Relaxed structures: C2/m Nb2Se(100) on I-42m Cu2CdSnTe4(101)

4 cells of Nb2Se(100) on 3 of Cu2CdSnTe4(101), with [02-1] along [1-3-1]; the film is strained by +0.9% and +0.1% in the plane and −0.4% along its normal. The learned potential PET-MAD placed the film on the substrate, for up to three pairs of terminations. DFT then relaxed up to 6 Å on each side of the interface, with the rest of the substrate held and the rest of the film rigid, and the same atoms of each slab alone.

The interface (12 Cd, 24 Cu, 64 Nb, 32 Se, 12 Sn and 48 Te atoms), relaxed in r2SCAN+rVV10:
192
Lattice="9.3205 6.9127 0 -9.3205 6.9127 0 0 0 48" pbc="T T F"
Te -7.27 7.304 6.562
Te -1.057 7.304 6.562
Te 5.157 7.304 6.562
Cu -2.826 5.901 7.428
Cu 3.388 5.901 7.428
Cu 0.281 12.813 7.428
Cd 0.604 2.093 8.122
Cd -2.503 9.006 8.122
Cd 3.711 9.006 8.122
Te -4.8 4.843 8.43
Te 1.414 4.843 8.43
Te -1.693 11.756 8.43
Cu -6.438 6.871 8.957
Cu -0.224 6.871 8.957
Cu 5.989 6.871 8.957
Te -1.597 1.739 9.862
Te -4.704 8.652 9.862
Te 1.51 8.652 9.862
Sn -3.082 4.052 10.482
Sn 3.132 4.052 10.482
Sn 0.025 10.964 10.482
Te -7.788 6.31 11.083
Te -1.574 6.31 11.083
Te 4.64 6.31 11.083
Cu 0 1.293 11.866
Cu -3.107 8.206 11.866
Cu 3.107 8.206 11.866
Te 1.566 3.177 12.643
Te -1.541 10.09 12.643
Te 4.673 10.09 12.643
Cd -6.214 5.447 13.253
Cd 0 5.447 13.253
Cd 6.214 5.447 13.253
Te -4.648 7.718 13.864
Te 1.566 7.718 13.864
Te 7.78 7.718 13.864
Cu -3.107 2.689 14.641
Cu 3.107 2.689 14.641
Cu 0 9.602 14.641
Te -1.566 4.585 15.441
Te 4.648 4.585 15.441
Te 1.541 11.497 15.441
Sn -3.107 6.844 16.029
Sn 3.107 6.844 16.029
Sn 0 13.757 16.029
Te 1.541 2.19 16.617
Te -1.566 9.103 16.617
Te 4.648 9.103 16.617
Cu 0 4.086 17.416
Cu -3.107 10.998 17.416
Cu 3.107 10.998 17.416
Te -4.648 5.97 18.193
Te 1.566 5.97 18.193
Te 7.78 5.97 18.193
Cd -6.214 8.24 18.804
Cd 0 8.24 18.804
Cd 6.214 8.24 18.804
Te -1.541 3.598 19.415
Te 4.673 3.598 19.415
Te 1.566 10.511 19.415
Cu -3.107 5.482 20.192
Cu 3.107 5.482 20.192
Cu 0 12.395 20.192
Te -7.78 7.377 20.991
Te -1.566 7.377 20.991
Te 4.648 7.377 20.991
Sn 0 2.724 21.579
Sn -3.107 9.636 21.579
Sn 3.107 9.636 21.579
Te -4.673 4.983 22.168
Te 1.541 4.983 22.168
Te -1.566 11.896 22.168
Cu 0 6.888 22.939
Cu 6.268 6.913 22.924
Cu -6.275 6.83 22.992
Te -4.848 8.881 23.637
Te 1.597 8.772 23.706
Te -1.457 1.82 23.772
Cd 0.333 11.227 24.161
Cd -3.218 3.94 24.387
Cd 3.07 4.338 24.483
Te -1.711 6.333 24.79
Te 4.889 6.387 25.037
Te -7.55 6.439 25.192
Cu -3.448 7.95 25.533
Cu 0.299 1.571 25.65
Cu 3.371 8.371 25.586
Te 1.313 3.696 26.634
Te 4.757 10.163 26.733
Sn -5.102 6.057 26.762
Te 1.199 7.885 26.895
Sn -0.618 5.735 27.329
Sn 5.818 5.292 27.504
Te -3.851 9.332 27.593
Te -0.699 10.875 27.59
Te -1.147 0.975 27.74
Se -6.423 5.883 29.491
Nb 0.758 4.073 29.575
Se 2.745 5.828 29.593
Nb 0.72 7.583 29.565
Se 2.726 2.35 29.674
Nb 7.714 5.863 29.732
Nb -8.509 7.453 29.701
Se 2.705 9.336 29.661
Nb -1.699 9.266 29.781
Nb 0.84 11.214 29.787
Nb -1.545 2.495 30.027
Nb -1.494 5.836 30.028
Se -3.514 4.157 30.457
Se -3.501 7.522 30.46
Se 5.789 7.608 30.46
Se -3.498 11.049 30.528
Nb 3.408 4.106 31.541
Nb 3.38 7.565 31.522
Nb 3.433 11.042 31.548
Nb -5.874 7.565 31.561
Nb 1.046 2.384 31.915
Nb 1.065 5.824 31.896
Nb 1.025 9.297 31.905
Nb 1.033 12.777 31.946
Nb 8.084 7.61 32.145
Nb -1.23 11.033 32.132
Nb -1.216 4.153 32.19
Nb -1.231 7.601 32.151
Nb -3.57 5.861 32.524
Nb 5.739 5.875 32.468
Nb -3.582 9.304 32.486
Nb 5.739 9.324 32.491
Se -6.003 5.83 33.543
Se 3.32 5.832 33.537
Se -6.002 9.287 33.548
Se 3.31 9.287 33.529
Nb -0.957 2.434 34.342
Nb 1.38 4.069 34.314
Nb -0.957 5.89 34.342
Nb -7.94 7.526 34.314
Nb 1.38 7.526 34.314
Nb -0.957 9.347 34.342
Nb 1.38 10.982 34.314
Nb -0.957 12.803 34.342
Se -2.948 4.155 34.465
Se -2.948 7.611 34.465
Se 6.373 7.611 34.465
Se -2.948 11.068 34.465
Se 3.077 4.084 36.563
Se -6.243 7.541 36.563
Se 3.077 7.541 36.563
Se 3.077 10.997 36.563
Nb 1.087 2.346 36.691
Nb -1.254 4.166 36.724
Nb 1.087 5.802 36.691
Nb -1.254 7.622 36.724
Nb 8.066 7.622 36.724
Nb 1.087 9.259 36.691
Nb -1.254 11.079 36.724
Nb 1.087 12.715 36.691
Se -3.189 2.404 37.505
Se -3.189 5.86 37.505
Se 6.131 5.86 37.505
Se -3.189 9.317 37.505
Nb -5.581 5.822 38.541
Nb 3.739 5.822 38.541
Nb -5.581 9.278 38.541
Nb 3.739 9.278 38.541
Nb 1.375 4.098 38.826
Nb -7.946 7.554 38.826
Nb 1.375 7.554 38.826
Nb 1.375 11.01 38.826
Nb -0.949 2.402 39.118
Nb -0.949 5.858 39.118
Nb -0.949 9.314 39.118
Nb -0.949 12.771 39.118
Nb -3.291 4.123 39.5
Nb -3.291 7.579 39.5
Nb 6.029 7.579 39.5
Nb -3.291 11.035 39.5
Se 3.648 4.098 40.611
Se -5.672 7.554 40.611
Se 3.648 7.554 40.611
Se 3.648 11.01 40.611
Nb 1.647 2.372 40.971
Nb -7.674 5.829 40.971
Nb 1.647 5.829 40.971
Nb 1.647 9.285 40.971
Nb -0.554 0.656 41.31
Nb -0.554 4.112 41.31
Nb -0.554 7.569 41.31
Nb -0.554 11.025 41.31
Se -2.574 2.387 41.471
Se -2.574 5.844 41.471
Se 6.747 5.844 41.471
Se -2.574 9.3 41.471

The strained slab of C2/m Nb2Se(100) alone (64 Nb and 32 Se atoms), relaxed in r2SCAN+rVV10:
96
Lattice="9.3205 6.9127 0 -9.3205 6.9127 0 0 0 25.6" pbc="T T F"
Se 2.84 2.4 6.861
Se -6.48 5.856 6.861
Se 2.84 5.856 6.861
Se 2.84 9.312 6.861
Nb 0.83 0.676 7.032
Nb 0.83 4.133 7.032
Nb 0.83 7.589 7.032
Nb 0.83 11.045 7.032
Nb -1.345 2.409 7.313
Nb -1.345 5.866 7.313
Nb -1.345 9.322 7.313
Nb -1.345 12.778 7.313
Se -3.375 4.144 7.691
Se -3.375 7.6 7.692
Se 5.945 7.6 7.691
Se -3.375 11.057 7.691
Nb 3.57 4.121 8.826
Nb -5.751 7.577 8.826
Nb 3.57 7.577 8.826
Nb 3.57 11.034 8.826
Nb 1.167 2.391 9.191
Nb 1.167 5.848 9.191
Nb 1.167 9.304 9.191
Nb 1.167 12.76 9.191
Nb -1.124 4.147 9.452
Nb -1.124 7.603 9.452
Nb 8.196 7.603 9.452
Nb -1.124 11.059 9.452
Nb -3.502 5.875 9.746
Nb 5.818 5.875 9.746
Nb -3.502 9.332 9.746
Nb 5.818 9.332 9.746
Se -5.895 5.84 10.815
Se 3.425 5.84 10.815
Se -5.895 9.296 10.815
Se 3.425 9.296 10.815
Nb -0.862 2.441 11.625
Nb 1.475 4.077 11.597
Nb -0.862 5.898 11.625
Nb -7.845 7.533 11.597
Nb 1.475 7.533 11.597
Nb -0.862 9.354 11.625
Nb 1.475 10.989 11.597
Nb -0.862 12.81 11.625
Se -2.853 4.162 11.748
Se -2.853 7.618 11.748
Se 6.467 7.618 11.748
Se -2.853 11.075 11.748
Se 3.172 4.091 13.845
Se -6.149 7.548 13.845
Se 3.172 7.548 13.845
Se 3.172 11.004 13.845
Nb 1.182 2.353 13.973
Nb -1.16 4.173 14.006
Nb 1.182 5.809 13.973
Nb -1.16 7.63 14.006
Nb 8.161 7.63 14.006
Nb 1.182 9.266 13.973
Nb -1.16 11.086 14.006
Nb 1.182 12.722 13.973
Se -3.095 2.411 14.787
Se -3.095 5.867 14.787
Se 6.226 5.867 14.787
Se -3.095 9.324 14.787
Nb -5.487 5.829 15.823
Nb 3.834 5.829 15.823
Nb -5.487 9.286 15.823
Nb 3.834 9.286 15.823
Nb 1.469 4.105 16.108
Nb -7.851 7.561 16.108
Nb 1.469 7.561 16.108
Nb 1.469 11.018 16.108
Nb -0.854 2.409 16.401
Nb -0.854 5.865 16.401
Nb -0.854 9.322 16.401
Nb -0.854 12.778 16.401
Nb -3.197 4.13 16.783
Nb -3.197 7.586 16.783
Nb 6.124 7.586 16.783
Nb -3.197 11.043 16.783
Se 3.743 4.105 17.894
Se -5.578 7.561 17.894
Se 3.743 7.561 17.894
Se 3.743 11.018 17.894
Nb 1.741 2.38 18.254
Nb -7.579 5.836 18.254
Nb 1.741 5.836 18.254
Nb 1.741 9.292 18.254
Nb -0.459 0.663 18.593
Nb -0.459 4.12 18.593
Nb -0.459 7.576 18.593
Nb -0.459 11.032 18.593
Se -2.479 2.394 18.753
Se -2.479 5.851 18.753
Se 6.842 5.851 18.753
Se -2.479 9.307 18.753

The interface (12 Cd, 24 Cu, 64 Nb, 32 Se, 12 Sn and 48 Te atoms), relaxed in r2SCAN+rVV10:
192
Lattice="9.3205 6.9127 0 -9.3205 6.9127 0 0 0 48" pbc="T T F"
Te -1.74 1.602 6.786
Te -4.846 8.514 6.786
Te 1.367 8.514 6.786
Te -7.605 6.287 7.611
Te -1.391 6.287 7.611
Te 4.822 6.287 7.611
Sn -2.703 3.856 7.852
Sn 3.51 3.856 7.852
Sn 0.403 10.768 7.852
Cu 0.068 1.114 8.608
Cu -3.039 8.027 8.608
Cu 3.174 8.027 8.608
Te 1.433 3.14 9.516
Te -1.674 10.053 9.516
Te 4.539 10.053 9.516
Cd -6.277 5.512 10.017
Cd -0.064 5.512 10.017
Cd 6.15 5.512 10.017
Te -4.604 7.695 10.655
Te 1.609 7.695 10.655
Te 7.823 7.695 10.655
Cu -3.096 2.671 11.429
Cu 3.117 2.671 11.429
Cu 0.01 9.583 11.429
Te -1.566 4.585 12.253
Te 4.648 4.585 12.253
Te 1.541 11.497 12.253
Sn -3.107 6.844 12.842
Sn 3.107 6.844 12.842
Sn 0 13.757 12.842
Te 1.541 2.19 13.43
Te -1.566 9.103 13.43
Te 4.648 9.103 13.43
Cu 0 4.086 14.229
Cu -3.107 10.998 14.229
Cu 3.107 10.998 14.229
Te -4.648 5.97 15.006
Te 1.566 5.97 15.006
Te 7.78 5.97 15.006
Cd -6.214 8.24 15.617
Cd 0 8.24 15.617
Cd 6.214 8.24 15.617
Te -1.541 3.598 16.228
Te 4.673 3.598 16.228
Te 1.566 10.511 16.228
Cu -3.107 5.482 17.005
Cu 3.107 5.482 17.005
Cu 0 12.395 17.005
Te -7.78 7.377 17.804
Te -1.566 7.377 17.804
Te 4.648 7.377 17.804
Sn 0 2.724 18.392
Sn -3.107 9.636 18.392
Sn 3.107 9.636 18.392
Te -4.673 4.983 18.98
Te 1.541 4.983 18.98
Te -1.566 11.896 18.98
Cu -6.214 6.878 19.78
Cu 0 6.878 19.78
Cu 6.214 6.878 19.78
Te -1.541 1.85 20.557
Te -4.648 8.762 20.557
Te 1.566 8.762 20.557
Cd -3.107 4.12 21.168
Cd 3.107 4.12 21.168
Cd 0 11.033 21.168
Te -7.755 6.391 21.778
Te -1.541 6.391 21.778
Te 4.673 6.391 21.778
Cu 0 1.362 22.555
Cu -3.107 8.275 22.555
Cu 3.107 8.275 22.555
Te 1.288 3.474 23.176
Te -1.554 10.234 23.316
Te 4.659 10.102 23.373
Sn -6.229 5.458 23.898
Sn 5.919 5.363 24.186
Sn -0.272 5.653 24.235
Te -4.753 7.768 24.46
Te 7.788 7.576 24.557
Te 1.673 7.727 24.604
Cu 2.708 2.446 24.901
Cu 0.199 9.765 25.17
Cu 6.088 9.262 25.371
Te -2.344 4.526 26.332
Te 1.735 11.647 26.268
Cd 0.441 0.393 26.57
Te -1.531 8.396 26.611
Cd -4.059 6.9 27.036
Te 1.841 2.781 27.209
Te 4.634 4.936 27.288
Cd 1.852 6.585 27.27
Cu -0.012 4.531 27.359
Te 4.47 8.611 27.394
Cu -3.44 9.736 27.43
Cu -5.297 4.547 27.65
Nb -2.877 4.832 29.214
Se -0.79 6.438 29.344
Se 8.432 6.496 29.301
Se -0.968 3.006 29.411
Nb -2.793 8.169 29.373
Nb 6.423 8.175 29.416
Se -0.836 9.972 29.441
Nb -2.848 11.62 29.442
Nb 4.05 3.015 29.485
Nb 4.067 6.562 29.561
Nb -5.142 6.448 29.724
Nb 4.146 9.954 29.844
Se 2.176 4.75 30.208
Se -7.108 8.154 30.213
Se 2.142 8.212 30.208
Se 2.172 11.672 30.23
Nb -0.202 1.3 31.311
Nb -0.223 4.749 31.307
Nb -0.225 8.193 31.297
Nb -0.205 11.725 31.337
Nb -2.562 6.473 31.64
Nb 6.728 6.502 31.63
Nb -2.59 9.949 31.648
Nb -2.582 3.03 31.663
Nb 4.448 4.725 31.856
Nb -4.849 4.769 31.913
Nb -4.845 8.195 31.881
Nb 4.453 8.182 31.922
Nb 2.118 3 32.214
Nb 2.117 6.455 32.224
Nb -7.227 6.479 32.258
Nb 2.113 9.932 32.257
Se -0.301 3.034 33.296
Se -0.302 6.49 33.297
Se -0.316 9.956 33.283
Se -0.322 13.43 33.305
Nb -2.249 4.807 34.054
Nb -4.587 6.442 34.082
Nb 4.734 6.442 34.082
Nb -2.249 8.263 34.054
Nb 7.071 8.263 34.054
Nb -4.587 9.899 34.082
Nb 4.734 9.899 34.082
Nb -2.249 11.72 34.054
Se 2.743 4.721 34.205
Se -6.577 8.178 34.205
Se 2.743 8.178 34.205
Se 2.743 11.634 34.205
Se -0.552 1.336 36.302
Se -0.552 4.792 36.302
Se -0.553 8.248 36.302
Se -0.552 11.705 36.302
Nb -2.543 3.074 36.43
Nb -2.543 6.53 36.43
Nb 6.778 6.53 36.43
Nb -2.543 9.987 36.43
Nb -4.884 4.71 36.463
Nb 4.436 4.71 36.463
Nb -4.884 8.166 36.463
Nb 4.436 8.166 36.463
Se 2.502 3.016 37.244
Se -6.819 6.472 37.244
Se 2.502 6.472 37.244
Se 2.502 9.929 37.244
Nb 0.11 3.054 38.281
Nb 0.11 6.511 38.281
Nb 0.11 9.967 38.281
Nb 0.11 13.423 38.281
Nb -2.255 4.779 38.565
Nb -2.255 8.235 38.565
Nb 7.066 8.235 38.565
Nb -2.255 11.691 38.565
Nb -4.579 6.475 38.857
Nb 4.742 6.475 38.857
Nb -4.579 9.931 38.857
Nb 4.742 9.931 38.857
Nb 2.399 4.754 39.24
Nb -6.921 8.21 39.24
Nb 2.399 8.21 39.24
Nb 2.399 11.666 39.24
Se 0.018 1.322 40.351
Se 0.018 4.779 40.351
Se 0.018 8.235 40.351
Se 0.018 11.691 40.351
Nb -1.983 3.048 40.711
Nb -1.983 6.504 40.711
Nb 7.338 6.504 40.711
Nb -1.983 9.96 40.711
Nb -4.183 4.764 41.05
Nb 5.137 4.764 41.05
Nb -4.183 8.22 41.05
Nb 5.137 8.22 41.05
Se 3.117 3.033 41.21
Se -6.203 6.489 41.21
Se 3.117 6.489 41.21
Se 3.117 9.945 41.21
